Relaxed point defects in Ba2In2Se5 (Pbca)

Each is one defect in a periodic cell, named by the atoms that it adds and removes. Nearby atoms may have rearranged, and its site needn't be the most stable one. Unless it was free, the lattice is the bulk crystal's, which may come from another functional.

Se in place of one In atom (Ba16In15Se41, charge +1), loosely relaxed in r2SCAN+rVV10:
72
Lattice="-12.2637 0 0 0 0 -13.1902 0 -13.683 0" pbc="T T T"
Se -3.147 -10.806 -13.007
Se -2.952 -3.952 -13.02
Ba -12.174 -11.128 -12.795
Ba -6.191 -4.24 -12.772
In -3.324 -13.33 -12.715
In -2.794 -6.479 -12.701
Se -0.814 -7.885 -11.786
Se -5.317 -1.021 -11.777
Se -1.079 -0.38 -11.559
Se -5.034 -7.196 -11.517
Se -9.408 -13.115 -11.266
Se -8.976 -6.237 -11.258
In -6.867 -12.946 -10.681
In -11.523 -6.152 -10.638
Se -12.244 -3.754 -10.352
Se -6.155 -10.56 -10.327
Ba -9.185 -9.406 -9.985
Ba -9.245 -2.617 -9.915
Ba -3.02 -9.455 -9.82
Ba -3.055 -2.618 -9.819
Se -12.244 -10.647 -9.411
Se -6.124 -3.706 -9.426
In -0.769 -13.035 -9.143
In -5.385 -6.114 -9.137
Se -3.335 -13.082 -8.549
Se -2.847 -6.225 -8.503
Se -11.158 -7.221 -8.238
Se -7.197 -0.292 -8.191
Se -6.943 -7.852 -7.998
Se -11.584 -1.108 -7.906
Se -9.454 -13.14 -7.267
In -8.924 -6.48 -7.061
Ba -5.99 -11.02 -6.984
Ba -0.093 -4.267 -7.016
Se -9.211 -10.74 -6.711
Se -9.108 -3.963 -6.698
Se -3.138 -9.717 -6.415
Se -2.968 -2.895 -6.413
Ba -12.208 -9.447 -6.176
Ba -6.181 -2.667 -6.175
In -2.857 -0.364 -6.162
In -3.313 -7.19 -6.117
Se -0.908 -12.611 -5.238
Se -5.303 -5.826 -5.177
Se -9.081 -0.325 -5.069
Se -5.079 -13.339 -4.956
Se -1.082 -6.482 -4.913
Se -9.378 -7.539 -4.695
In -11.625 -0.661 -4.165
In -6.83 -7.568 -4.023
Se -12.177 -3.083 -3.791
Se -6.126 -9.969 -3.733
Ba -9.193 -10.958 -3.298
Ba -9.219 -4.383 -3.333
Ba -3.07 -11.088 -3.207
Ba -3.073 -4.22 -3.218
Se -6.169 -3.098 -2.856
Se -0.038 -9.963 -2.833
In -5.375 -0.72 -2.559
In -0.778 -7.57 -2.524
Se -3.309 -7.438 -1.899
Se -2.847 -0.62 -1.918
Se -11.059 -13.352 -1.768
Se -7.224 -6.518 -1.633
Se -6.968 -12.684 -1.442
Se -11.464 -5.847 -1.382
In -8.887 -0.428 -0.461
Ba -6.038 -9.464 -0.38
In -9.471 -7.214 -0.443
Ba -0.05 -2.621 -0.433
Se -9.289 -9.74 -0.139
Se -9.098 -2.937 -0.129

Ba in place of one Se atom (Ba17In16Se39, charge +2), loosely relaxed in r2SCAN+rVV10:
72
Lattice="-12.2637 0 0 0 0 -13.1902 0 -13.683 0" pbc="T T T"
Se -3.282 -10.806 -13.075
Ba -0.164 -10.803 -13.102
Se -8.999 -2.771 -13.14
Se -2.883 -3.958 -13.019
In -3.253 -13.338 -12.867
Ba -6.107 -4.208 -12.826
In -2.821 -6.482 -12.742
Se -5.058 -1.11 -11.815
Se -0.869 -7.866 -11.747
Se -5.059 -7.216 -11.554
Se -1.02 -0.261 -11.536
Se -9.015 -6.221 -11.312
In -6.878 -13.059 -11.171
Ba -10.287 -13.048 -10.616
In -11.577 -6.15 -10.633
Se -6.3 -10.682 -10.427
Se -12.225 -3.742 -10.312
Ba -3.154 -9.46 -9.89
Ba -9.119 -9.123 -9.893
Ba -9.105 -3.206 -9.793
Ba -2.983 -2.678 -9.804
Se -12.26 -10.631 -9.578
Se -5.991 -3.748 -9.444
In -5.295 -6.153 -9.153
In -1.059 -12.908 -9.063
Se -7.674 -0.4 -8.675
Se -2.775 -6.278 -8.517
Se -3.477 -13.149 -8.442
Se -11.139 -7.104 -8.201
Se -11.549 -0.981 -8.154
Se -6.878 -7.835 -7.942
Ba -6.14 -11.12 -7.103
In -9.604 -13.365 -6.958
In -8.883 -6.489 -6.96
Ba -0.04 -4.173 -6.909
Se -9.369 -10.822 -6.846
Se -9.055 -3.963 -6.596
Se -3.212 -9.752 -6.514
Se -2.952 -2.925 -6.398
Ba -12.239 -9.425 -6.265
Ba -6.197 -2.516 -6.29
In -3.359 -7.22 -6.137
In -2.747 -0.419 -6.052
Se -0.74 -12.7 -5.186
Se -5.285 -5.771 -5.193
Se -5.023 -13.329 -5.031
Se -1.1 -6.478 -4.977
Se -9.411 -7.464 -4.621
Se -8.982 -0.563 -4.629
In -6.841 -7.501 -4.056
Se -6.162 -9.91 -3.831
In -11.479 -0.628 -3.771
Se -12.18 -3.053 -3.64
Ba -9.163 -11.03 -3.395
Ba -3.123 -11.048 -3.334
Ba -9.162 -4.233 -3.253
Ba -3.031 -4.235 -3.22
Se -0.037 -9.923 -2.997
Se -6.07 -3.108 -2.885
In -5.23 -0.751 -2.652
In -0.75 -7.515 -2.605
Se -2.68 -0.603 -2.032
Se -3.278 -7.456 -1.932
Se -6.718 -12.601 -1.648
Se -7.236 -6.519 -1.614
Se -11.43 -5.876 -1.358
Se -10.845 -13.272 -1.343
Ba -6.099 -9.459 -0.457
In -9.466 -7.299 -0.478
Ba -12.237 -2.634 -0.342
In -8.429 -0.287 -0.28
Se -9.332 -9.838 -0.019

Ba in place of one Se atom (Ba17In16Se39, charge +4), loosely relaxed in r2SCAN+rVV10:
72
Lattice="-12.2637 0 0 0 0 -13.1902 0 -13.683 0" pbc="T T T"
Se -3.266 -10.871 -13.081
Se -9.291 -9.929 -13.148
Se -3.025 -3.944 -13.057
Ba -0.133 -10.844 -13.043
In -3.121 -13.396 -12.924
In -2.899 -6.47 -12.745
Ba -6.275 -4.227 -12.697
Se -9.079 -2.44 -12.732
Se -5.017 -1.093 -11.873
Se -0.938 -7.877 -11.796
Se -0.855 -0.283 -11.687
Se -5.087 -7.199 -11.477
Ba -9.595 -13.219 -11.328
Se -9.046 -6.284 -11.285
In -11.627 -6.209 -10.652
Se -0.021 -3.797 -10.37
Se -6.198 -10.673 -10.265
In -5.608 -13.101 -10.074
Ba -3.057 -9.405 -9.811
Ba -9.136 -9.203 -9.808
Ba -2.983 -2.715 -9.846
Ba -9.189 -3.36 -9.656
Se -12.132 -10.642 -9.634
Se -6.024 -3.689 -9.394
In -0.819 -12.943 -9.27
In -5.298 -6.085 -9.103
Se -7.608 -0.481 -8.745
Se -3.329 -12.973 -8.479
Se -2.783 -6.186 -8.459
Se -11.293 -0.948 -8.429
Se -11.19 -7.094 -8.195
Se -6.895 -7.752 -7.92
In -9.561 -13.197 -7.13
Ba -0.153 -4.14 -6.958
Ba -6.112 -10.809 -6.886
In -8.943 -6.513 -6.941
Se -9.321 -10.72 -6.749
Se -9.163 -4.002 -6.52
Se -3.186 -9.599 -6.421
Se -3.097 -2.877 -6.405
Ba -12.225 -9.385 -6.234
Ba -6.359 -2.485 -6.247
In -3.362 -7.07 -6.054
In -2.847 -0.403 -6.038
Se -0.794 -12.687 -5.384
Se -5.131 -13.263 -5.055
Se -5.384 -5.683 -5.112
Se -1.101 -6.392 -4.888
Se -9.069 -0.548 -4.784
Se -9.394 -7.592 -4.621
In -6.825 -7.516 -3.98
In -11.6 -0.679 -4.03
Se -6.137 -9.918 -3.672
Se -0.003 -3.093 -3.712
Ba -9.369 -4.553 -3.361
Ba -9.162 -11.031 -3.344
Ba -3.058 -10.983 -3.334
Ba -3.132 -4.186 -3.201
Se -0.011 -9.932 -2.957
Se -6.648 -2.705 -2.681
In -0.823 -7.557 -2.559
In -5.294 -0.469 -2.608
Se -2.77 -0.669 -2.144
Se -3.351 -7.463 -1.935
Se -10.875 -13.464 -1.619
Se -7.286 -6.518 -1.568
In -8.483 -0.992 -1.609
Se -6.915 -12.644 -1.257
Se -11.465 -5.963 -1.296
Ba -6.069 -9.455 -0.359
In -9.486 -7.384 -0.425
Ba -0.001 -2.78 -0.379

Ba in place of one Se atom (Ba17In16Se39, charge -2), loosely relaxed in r2SCAN+rVV10:
72
Lattice="-12.2637 0 0 0 0 -13.1902 0 -13.683 0" pbc="T T T"
Se -3.142 -10.841 -13.155
Se -9.059 -2.57 -13.189
In -9.204 -13.543 -13.09
Se -2.943 -3.883 -13.11
Ba -12.224 -10.878 -12.991
In -2.843 -6.396 -12.852
In -2.925 -13.385 -12.827
Ba -6.194 -4.073 -12.821
Se -4.919 -1.08 -12.023
Se -0.926 -7.79 -11.897
Se -5.069 -7.187 -11.635
Se -9.052 -6.081 -11.409
Se -0.874 -0.182 -11.31
In -6.911 -13.206 -11.158
In -11.605 -6.191 -10.646
Se -6.242 -10.695 -10.445
Se -0.006 -3.786 -10.333
Ba -8.96 -8.969 -10.095
Ba -3.063 -9.551 -9.984
Se -11.96 -10.088 -9.877
Ba -10.118 -12.716 -9.845
Ba -9.132 -3.005 -9.848
Ba -2.968 -2.481 -9.844
Se -5.984 -3.752 -9.438
In -5.268 -6.16 -9.232
Se -2.768 -6.356 -8.554
Se -3.738 -13.19 -8.54
In -0.982 -12.566 -8.523
Se -7.468 -0.512 -8.321
Se -11.009 -7.056 -8.207
Se -6.811 -7.854 -7.959
Se -11.355 -1.285 -7.997
Ba -6.156 -11.261 -7.171
Ba -0.023 -4.205 -6.952
In -8.764 -6.479 -6.943
Se -9.437 -11.197 -6.786
In -9.437 -0.161 -6.668
Se -3.205 -9.824 -6.559
Se -8.999 -3.984 -6.578
Ba -12.179 -9.527 -6.46
Se -2.963 -2.913 -6.436
In -3.38 -7.298 -6.183
Ba -6.157 -2.563 -6.199
In -3.035 -0.362 -6.172
Se -0.923 -12.757 -5.35
Se -5.283 -5.833 -5.203
Se -1.113 -6.559 -5.069
Se -5.18 -13.334 -4.847
Se -9.385 -7.527 -4.652
Se -9.073 -0.805 -4.254
In -6.839 -7.551 -4.021
In -11.784 -0.739 -3.919
Se -6.16 -9.965 -3.832
Se -12.259 -3.214 -3.7
Ba -9.188 -11.219 -3.361
Ba -3.057 -11.11 -3.348
Ba -3.058 -4.228 -3.27
Ba -9.171 -4.111 -3.21
Se 0 -9.929 -3.042
Se -6.057 -3.084 -2.835
In -0.732 -7.54 -2.677
In -5.382 -0.681 -2.318
Se -2.75 -0.603 -2.106
Se -3.28 -7.45 -2.031
Se -11.377 -13.288 -1.672
Se -7.168 -6.455 -1.645
Se -11.461 -5.828 -1.442
Se -6.99 -12.623 -1.307
In -9.453 -7.202 -0.59
Ba -6.014 -9.534 -0.48
Ba -12.261 -2.511 -0.317
Se -9.246 -9.717 -0.193

Ba in place of one Se atom (Ba17In16Se39, charge +3, atomic moments summing to 0.6 μB), loosely relaxed in r2SCAN+rVV10:
72
Lattice="-12.2637 0 0 0 0 -13.1902 0 -13.683 0" pbc="T T T"
Se -9.289 -9.883 -13.165
Se -3.262 -10.798 -13.057
Se -2.972 -3.933 -13.038
In -3.283 -13.327 -12.885
Ba -0.1 -10.982 -12.931
Se -8.959 -2.415 -12.817
In -2.891 -6.461 -12.723
Ba -6.24 -4.213 -12.741
Ba -8.34 -13.04 -11.877
Se -0.933 -7.89 -11.803
Se -5.228 -0.971 -11.805
Se -1.11 -0.379 -11.624
Se -5.109 -7.192 -11.488
Se -9.06 -6.267 -11.232
In -11.642 -6.212 -10.63
Se -6.249 -10.777 -10.318
Se -0.036 -3.805 -10.333
Ba -3.007 -2.739 -9.887
In -5.433 -13.138 -9.752
Ba -3.111 -9.384 -9.807
Ba -9.214 -9.244 -9.804
Ba -9.235 -3.164 -9.73
Se -12.252 -10.581 -9.553
Se -6.066 -3.696 -9.416
In -0.694 -12.973 -9.317
In -5.352 -6.091 -9.103
Se -7.579 -0.453 -8.628
Se -2.829 -6.201 -8.469
Se -3.234 -12.84 -8.383
Se -11.242 -7.142 -8.183
Se -11.434 -1.023 -8.202
Se -6.945 -7.786 -7.946
In -9.621 -13.207 -7.119
In -8.988 -6.525 -6.97
Ba -6.19 -10.825 -6.856
Ba -0.152 -4.175 -6.932
Se -9.392 -10.714 -6.742
Se -9.163 -4.012 -6.59
Se -3.079 -2.884 -6.455
Se -3.25 -9.621 -6.409
Ba -0.03 -9.402 -6.182
Ba -6.335 -2.536 -6.239
In -3.376 -7.098 -6.059
In -2.809 -0.429 -6.013
Se -0.834 -12.657 -5.273
Se -5.107 -13.288 -5.08
Se -5.384 -5.722 -5.148
Se -1.121 -6.423 -4.881
Se -9.09 -0.597 -4.774
Se -9.438 -7.549 -4.621
In -6.876 -7.503 -4.01
In -11.628 -0.64 -3.922
Se -6.197 -9.908 -3.689
Se -0.018 -3.073 -3.678
Ba -9.247 -11.021 -3.351
Ba -9.322 -4.437 -3.37
Ba -3.105 -11.01 -3.29
Ba -3.132 -4.2 -3.185
Se -0.065 -9.93 -2.868
Se -6.28 -2.985 -2.791
In -5.255 -0.651 -2.695
In -0.826 -7.542 -2.521
Se -2.759 -0.616 -2.057
In -8.632 -1.138 -1.952
Se -3.366 -7.432 -1.919
Se -10.977 -13.347 -1.555
Se -7.297 -6.499 -1.585
Se -6.929 -12.728 -1.539
Se -11.454 -5.916 -1.309
Ba -6.059 -9.404 -0.427
In -9.485 -7.315 -0.396
Ba -12.178 -2.686 -0.339

Ba in place of one Se atom (Ba17In16Se39, charge +1, atomic moments summing to 0.6 μB), loosely relaxed in r2SCAN+rVV10:
72
Lattice="-12.2637 0 0 0 0 -13.1902 0 -13.683 0" pbc="T T T"
Se -3.243 -10.851 -13.052
Ba -0.079 -10.875 -12.962
Se -2.895 -4.01 -13.045
Ba -6.147 -4.212 -12.872
In -3.008 -13.385 -12.845
In -2.822 -6.53 -12.783
Se -4.882 -1.2 -11.97
Se -0.865 -7.864 -11.739
Se -5.075 -7.252 -11.589
Se -0.813 -0.238 -11.488
In -6.771 -13.22 -11.404
Se -9.048 -6.068 -11.364
In -11.61 -6.093 -10.64
Se -6.436 -10.789 -10.44
Se -12.218 -3.687 -10.325
Ba -9.708 -12.454 -9.97
Ba -9.049 -8.878 -9.986
Ba -9.091 -2.91 -9.98
Ba -3.202 -9.503 -9.886
Ba -2.984 -2.662 -9.827
Se -0.052 -10.534 -9.499
Se -6.017 -3.745 -9.485
In -5.306 -6.141 -9.209
In -0.911 -12.912 -9.011
Se -3.415 -13.128 -8.547
Se -2.799 -6.29 -8.541
Se -7.409 -0.441 -8.395
Se -11.138 -7.09 -8.223
Se -11.35 -0.962 -8.188
Se -6.857 -7.818 -7.935
Ba -6.123 -11.162 -7.102
In -8.874 -6.436 -6.998
Ba -0.035 -4.143 -6.958
In -9.381 -13.597 -6.752
Se -9.366 -10.987 -6.832
Se -9.063 -3.916 -6.723
Se -3.203 -9.761 -6.503
Se -2.961 -2.896 -6.442
Ba -12.194 -9.44 -6.255
In -3.37 -7.231 -6.156
Ba -6.178 -2.584 -6.236
In -2.899 -0.374 -6.102
Se -0.818 -12.694 -5.378
Se -5.303 -5.818 -5.173
Se -1.105 -6.486 -5.024
Se -5.113 -13.329 -4.929
Se -9.421 -7.46 -4.682
Se -9.023 -0.705 -4.387
In -6.871 -7.568 -4.068
In -11.672 -0.656 -3.897
Se -6.192 -9.981 -3.817
Se -12.239 -3.117 -3.732
Ba -9.185 -11.156 -3.313
Ba -3.085 -11.066 -3.328
Ba -9.176 -4.188 -3.305
Ba -3.043 -4.247 -3.248
Se -0.009 -9.941 -2.951
Se -6.053 -3.106 -2.878
In -0.746 -7.536 -2.651
In -5.328 -0.718 -2.465
Se -2.713 -0.6 -2.09
Se -3.28 -7.498 -1.973
Se -7.239 -6.539 -1.652
Se -11.217 -13.282 -1.562
Se -11.467 -5.855 -1.414
Se -6.908 -12.695 -1.314
Ba -6.089 -9.52 -0.477
In -9.487 -7.234 -0.513
Ba -0.004 -2.62 -0.393
Se -9.05 -2.805 -0.154
Se -9.326 -9.762 -0.011
In -9.036 -0.2 -0.019

Ba in place of one Se atom (Ba17In16Se39, charge -1, atomic moments summing to 0.6 μB), loosely relaxed in r2SCAN+rVV10:
72
Lattice="-12.2637 0 0 0 0 -13.1902 0 -13.683 0" pbc="T T T"
Se -3.216 -10.814 -13.143
Se -2.95 -3.858 -13.1
In -8.922 -0.091 -13.148
Ba -0.06 -10.826 -13.028
In -3.034 -13.348 -12.778
In -2.859 -6.377 -12.843
Ba -6.166 -4.137 -12.819
Se -0.943 -7.768 -11.895
Se -5.013 -1.071 -11.928
Se -5.074 -7.197 -11.623
Se -9.061 -6.125 -11.398
Se -0.937 -0.149 -11.318
In -6.897 -13.117 -11.108
In -11.616 -6.179 -10.65
Se -6.257 -10.681 -10.449
Se -0.016 -3.775 -10.329
Ba -9.016 -8.997 -10.051
Ba -10.245 -12.739 -9.958
Ba -3.062 -9.511 -9.974
Se -12.021 -10.101 -9.903
Ba -9.144 -3.076 -9.826
Ba -2.972 -2.495 -9.81
Se -5.987 -3.76 -9.445
In -5.274 -6.165 -9.212
Se -3.725 -13.211 -8.488
In -1.008 -12.538 -8.467
Se -2.769 -6.338 -8.546
Se -7.501 -0.498 -8.451
Se -11.041 -7.043 -8.207
Se -6.822 -7.866 -7.96
Se -11.379 -1.286 -8.046
Ba -6.15 -11.25 -7.167
In -8.784 -6.486 -6.96
Se -9.442 -11.161 -6.901
Ba -0.008 -4.187 -6.919
In -9.484 -0.105 -6.758
Se -3.207 -9.815 -6.558
Se -8.985 -3.985 -6.582
Ba -12.194 -9.515 -6.456
Se -2.949 -2.933 -6.41
In -3.369 -7.286 -6.176
Ba -6.147 -2.541 -6.249
In -2.959 -0.388 -6.135
Se -0.86 -12.767 -5.278
Se -5.285 -5.824 -5.208
Se -1.104 -6.547 -5.053
Se -5.138 -13.336 -4.878
Se -9.396 -7.535 -4.667
Se -9.019 -0.755 -4.355
In -6.845 -7.547 -4.049
Se -6.167 -9.963 -3.851
In -11.679 -0.688 -3.802
Se -12.232 -3.153 -3.635
Ba -9.181 -11.173 -3.402
Ba -3.081 -11.087 -3.354
Ba -3.037 -4.234 -3.265
Ba -9.161 -4.135 -3.233
Se -0.016 -9.942 -3.054
Se -6.045 -3.097 -2.853
In -0.741 -7.545 -2.667
In -5.338 -0.702 -2.417
Se -3.287 -7.443 -2.018
Se -2.727 -0.578 -2.035
Se -7.202 -6.481 -1.651
Se -11.124 -13.267 -1.503
Se -6.931 -12.639 -1.39
Se -11.45 -5.849 -1.445
In -9.47 -7.243 -0.57
Ba -6.054 -9.498 -0.501
Ba -0.015 -2.498 -0.28
Se -9.276 -9.766 -0.165
Se -9.045 -2.715 -0.01

Ba in place of one In atom (Ba17In15Se40, charge -1), loosely relaxed in r2SCAN+rVV10:
72
Lattice="-12.2637 0 0 0 0 -13.1902 0 -13.683 0" pbc="T T T"
Se -3.131 -10.785 -13.072
Se -2.927 -3.983 -13
In -3.399 -13.311 -12.856
Ba -6.16 -4.215 -12.755
Ba -12.146 -11.084 -12.748
In -2.784 -6.51 -12.697
Se -0.812 -7.969 -11.822
Se -5.264 -1.052 -11.802
Se -1.172 -0.331 -11.699
Se -5.002 -7.21 -11.493
Se -8.875 -6.306 -11.277
Se -9.361 -13.069 -11.215
In -11.439 -6.244 -10.767
In -6.771 -13.027 -10.547
Se -12.191 -3.89 -10.46
Se -6.092 -10.586 -10.367
Ba -9.107 -9.442 -9.902
Ba -9.224 -2.644 -9.924
Ba -3.02 -9.458 -9.788
Ba -2.968 -2.613 -9.797
Se -6.074 -3.689 -9.44
In -1.072 -13.02 -9.302
Se -12.211 -10.75 -9.298
In -5.368 -6.086 -9.106
Se -3.506 -13.063 -8.484
Se -2.817 -6.253 -8.496
Se -11.174 -7.239 -8.309
Se -0.02 -1.415 -8.271
Se -7.225 -0.332 -8.232
Se -6.913 -7.81 -7.964
Ba -10.116 -13.071 -7.397
In -8.971 -6.501 -7.055
Ba -6.085 -11.052 -6.988
Ba -0.149 -4.329 -7.043
Se -9.161 -3.952 -6.806
Se -9.126 -10.281 -6.606
Se -3.123 -9.727 -6.426
Se -3.057 -2.946 -6.353
Ba -6.272 -2.546 -6.204
In -2.717 -0.426 -6.176
Ba -12.124 -9.352 -6.101
In -3.312 -7.206 -6.093
Se -0.716 -12.697 -5.241
Se -5.284 -5.803 -5.183
Se -4.969 -13.294 -4.979
Se -1.086 -6.478 -4.878
Se -9.425 -7.241 -4.587
Se -8.956 -0.644 -4.632
In -6.882 -7.52 -4.066
In -11.433 -0.743 -3.978
Se -6.111 -9.907 -3.729
Se -0.004 -3.114 -3.73
Ba -9.121 -11.118 -3.376
Ba -9.188 -4.113 -3.363
Ba -3.013 -11.087 -3.271
Ba -3.086 -4.213 -3.206
Se -12.241 -9.957 -2.805
Se -6.105 -3.095 -2.829
In -5.408 -0.682 -2.632
In -0.705 -7.557 -2.483
Se -2.852 -0.628 -2.007
Se -3.255 -7.438 -1.908
Se -11.146 -13.333 -1.598
Se -7.142 -6.459 -1.647
Se -6.91 -12.655 -1.373
Se -11.377 -5.84 -1.354
In -9.36 -7.225 -0.5
Ba -6.021 -9.442 -0.4
Ba -0.039 -2.649 -0.41
In -8.892 -0.352 -0.429
Se -9.253 -9.749 -0.163
Se -9.065 -2.879 -0.115

In in place of one Se atom (Ba16In17Se39, charge +1), relaxed in r2SCAN+rVV10:
72
Lattice="-12.2637 0 0 0 0 -13.1902 0 -13.683 0" pbc="T T T"
Se -3.226 -10.79 -13.065
Se -2.876 -3.958 -13.028
Ba -0.063 -10.905 -12.938
In -3.245 -13.324 -12.81
Ba -6.102 -4.19 -12.844
In -2.816 -6.484 -12.745
Se -5.09 -1.089 -11.802
Se -0.87 -7.865 -11.747
Se -5.07 -7.203 -11.572
Se -0.973 -0.241 -11.521
Se -9.006 -6.222 -11.259
In -7.034 -13.13 -11.064
In -11.561 -6.158 -10.616
Se -6.342 -10.734 -10.457
In -10.303 -12.823 -10.363
Se -12.221 -3.746 -10.303
Ba -3.203 -9.447 -9.885
Ba -9.188 -9.255 -9.924
Ba -9.114 -2.975 -9.931
Ba -3 -2.665 -9.826
Se -6.026 -3.744 -9.461
Se -0.108 -10.556 -9.449
In -5.35 -6.153 -9.165
In -1.05 -12.886 -9.078
Se -2.824 -6.274 -8.523
Se -7.497 -0.381 -8.514
Se -3.475 -13.178 -8.446
Se -11.423 -0.889 -8.275
Se -11.173 -7.155 -8.198
Se -6.91 -7.868 -7.986
Ba -6.13 -11.127 -7.098
In -9.522 -13.314 -6.981
In -8.903 -6.499 -7.021
Ba -0.028 -4.198 -6.939
Se -9.35 -10.777 -6.786
Se -9.056 -3.966 -6.716
Se -3.217 -9.757 -6.492
Se -2.937 -2.927 -6.416
Ba -6.189 -2.546 -6.276
Ba -12.245 -9.444 -6.201
In -3.363 -7.225 -6.138
In -2.774 -0.418 -6.047
Se -0.742 -12.72 -5.209
Se -5.303 -5.794 -5.199
Se -5.033 -13.33 -4.989
Se -1.107 -6.489 -4.964
Se -9.412 -7.442 -4.651
Se -8.967 -0.581 -4.652
In -6.857 -7.527 -4.053
Se -6.161 -9.934 -3.813
In -11.462 -0.646 -3.817
Se -12.188 -3.062 -3.678
Ba -9.171 -11.055 -3.354
Ba -3.099 -11.063 -3.296
Ba -9.158 -4.228 -3.314
Ba -3.029 -4.233 -3.231
Se -0.039 -9.946 -2.909
Se -6.059 -3.106 -2.9
In -0.741 -7.533 -2.573
In -5.297 -0.725 -2.585
Se -2.733 -0.596 -1.999
Se -3.28 -7.445 -1.939
Se -7.216 -6.496 -1.633
Se -6.832 -12.64 -1.534
Se -10.921 -13.299 -1.41
Se -11.431 -5.845 -1.375
In -9.447 -7.223 -0.461
Ba -6.095 -9.484 -0.449
Ba -12.24 -2.606 -0.355
Se -9.327 -9.758 -0.096
Se -9.019 -2.871 -0.096
In -8.615 -0.319 -0.132

In in place of one Se atom (Ba16In17Se39, charge +3), relaxed in r2SCAN+rVV10:
72
Lattice="-12.2637 0 0 0 0 -13.1902 0 -13.683 0" pbc="T T T"
Se -3.152 -10.773 -13.004
Se -2.968 -3.983 -13
In -3.417 -13.263 -12.678
Ba -12.159 -11.092 -12.733
In -2.817 -6.513 -12.684
Ba -6.189 -4.308 -12.737
Se -0.8 -7.883 -11.802
Se -5.506 -0.948 -11.838
Se -1.142 -0.38 -11.572
Se -5.035 -7.219 -11.476
Se -9.393 -13.12 -11.283
Se -8.993 -6.211 -11.278
In -11.523 -6.163 -10.623
In -6.899 -12.856 -10.459
Se -6.126 -10.492 -10.331
Se -12.229 -3.751 -10.252
Ba -9.167 -9.37 -9.988
Ba -9.152 -2.702 -9.893
Ba -3.009 -9.418 -9.796
Ba -3.091 -2.654 -9.816
Se -12.24 -10.62 -9.421
Se -6.102 -3.73 -9.405
In -0.819 -12.967 -9.184
In -5.379 -6.128 -9.096
Se -3.323 -13.093 -8.549
Se -2.836 -6.233 -8.469
Se -11.169 -7.248 -8.245
Se -7.129 -0.385 -8.191
Se -6.981 -7.806 -7.963
Se -11.375 -0.969 -7.951
In -9.27 -13.169 -7.097
Ba -6.044 -10.923 -7.005
In -8.97 -6.454 -7.028
Ba -0.148 -4.426 -7.031
Se -9.273 -10.672 -6.81
Se -9.188 -3.915 -6.696
Se -3.143 -9.735 -6.402
Se -2.927 -2.884 -6.402
Ba -12.213 -9.453 -6.166
Ba -6.193 -2.714 -6.159
In -2.931 -0.362 -6.15
In -3.316 -7.211 -6.08
In -11.517 -1.062 -5.284
Se -5.292 -5.812 -5.171
Se -0.919 -12.712 -5.085
Se -5.118 -13.272 -5.003
Se -1.08 -6.529 -4.854
Se -9.456 -7.419 -4.643
Se -9.101 -0.462 -4.639
In -6.906 -7.483 -4.036
Se -6.195 -9.886 -3.765
Se -0.023 -2.817 -3.626
Ba -9.211 -10.903 -3.434
Ba -9.25 -4.209 -3.321
Ba -3.22 -10.96 -3.211
Ba -3.078 -4.275 -3.191
Se -0.087 -10.069 -2.8
Se -6.125 -3.103 -2.814
In -5.46 -0.69 -2.69
In -0.782 -7.633 -2.47
In -0.264 -13.565 -2.416
Se -3.319 -7.484 -1.883
Se -2.943 -0.659 -1.845
Se -6.974 -12.566 -1.602
Se -7.248 -6.449 -1.645
Se -11.477 -5.843 -1.422
In -9.474 -7.197 -0.471
Ba -6.07 -9.405 -0.393
Se -9.31 -9.73 -0.194
Se -9.059 -2.863 -0.152
Ba -0.022 -2.806 -0.191
In -8.1 -0.545 -0.062

In in place of one Se atom (Ba16In17Se39, charge +5), relaxed in r2SCAN+rVV10:
72
Lattice="-12.2637 0 0 0 0 -13.1902 0 -13.683 0" pbc="T T T"
Se -3.19 -10.766 -13.005
Se -2.941 -3.952 -12.949
Ba -12.209 -11.105 -12.783
Ba -6.16 -4.256 -12.762
In -3.427 -13.259 -12.682
In -2.804 -6.486 -12.71
Se -0.813 -7.875 -11.806
Se -5.52 -0.87 -11.78
Se -1.146 -0.365 -11.579
Se -5.048 -7.211 -11.51
Se -9.392 -13.053 -11.274
Se -8.951 -6.28 -11.257
In -11.498 -6.156 -10.665
In -6.901 -12.74 -10.445
Se -6.207 -10.33 -10.218
Se -12.196 -3.754 -10.238
Ba -9.322 -9.488 -10.08
Ba -9.14 -2.671 -9.899
Ba -3.024 -9.445 -9.815
Ba -3.044 -2.569 -9.809
Se -0.029 -10.619 -9.429
Se -6.062 -3.669 -9.416
In -5.165 -5.989 -9.259
In -0.839 -12.969 -9.187
Se -3.332 -13.095 -8.513
Se -2.717 -6.245 -8.47
Se -11.146 -7.289 -8.279
Se -7.135 -0.351 -8.229
Se -11.372 -0.951 -7.967
Se -6.603 -7.445 -7.469
In -9.272 -13.131 -7.141
Ba -6.026 -11.008 -6.963
In -9.107 -6.407 -6.986
Ba -0.14 -4.384 -7.037
Se -9.244 -10.627 -6.84
Se -9.172 -3.887 -6.684
Se -3.149 -9.765 -6.4
Se -2.943 -2.931 -6.368
Ba -12.208 -9.49 -6.162
Ba -6.199 -2.631 -6.198
In -3.181 -7.261 -6.107
In -2.896 -0.398 -6.135
Se -5.681 -6.177 -5.644
In -11.469 -1.034 -5.299
Se -0.905 -12.722 -5.066
Se -5.078 -13.307 -4.975
Se -1.101 -6.466 -4.817
Se -9.035 -0.479 -4.703
Se -9.597 -7.431 -4.642
In -7.138 -7.647 -3.881
Se -6.255 -9.971 -3.762
Se -12.232 -2.764 -3.604
Ba -9.282 -11.043 -3.43
Ba -9.247 -4.177 -3.3
Ba -3.232 -10.99 -3.191
Ba -2.93 -4.158 -3.119
Se -6.056 -3.259 -2.928
Se -0.125 -10.051 -2.816
In -5.462 -0.802 -2.709
In -0.288 -13.624 -2.404
In -0.814 -7.635 -2.428
Se -3.369 -7.418 -1.916
Se -2.962 -0.703 -1.827
Se -6.961 -12.649 -1.653
Se -7.249 -6.459 -1.62
Se -11.474 -5.841 -1.419
In -9.499 -7.228 -0.457
Ba -6.103 -9.459 -0.378
Se -9.335 -9.766 -0.258
Se -9.016 -2.85 -0.138
Ba -12.231 -2.794 -0.148
In -8.085 -0.521 -0.017
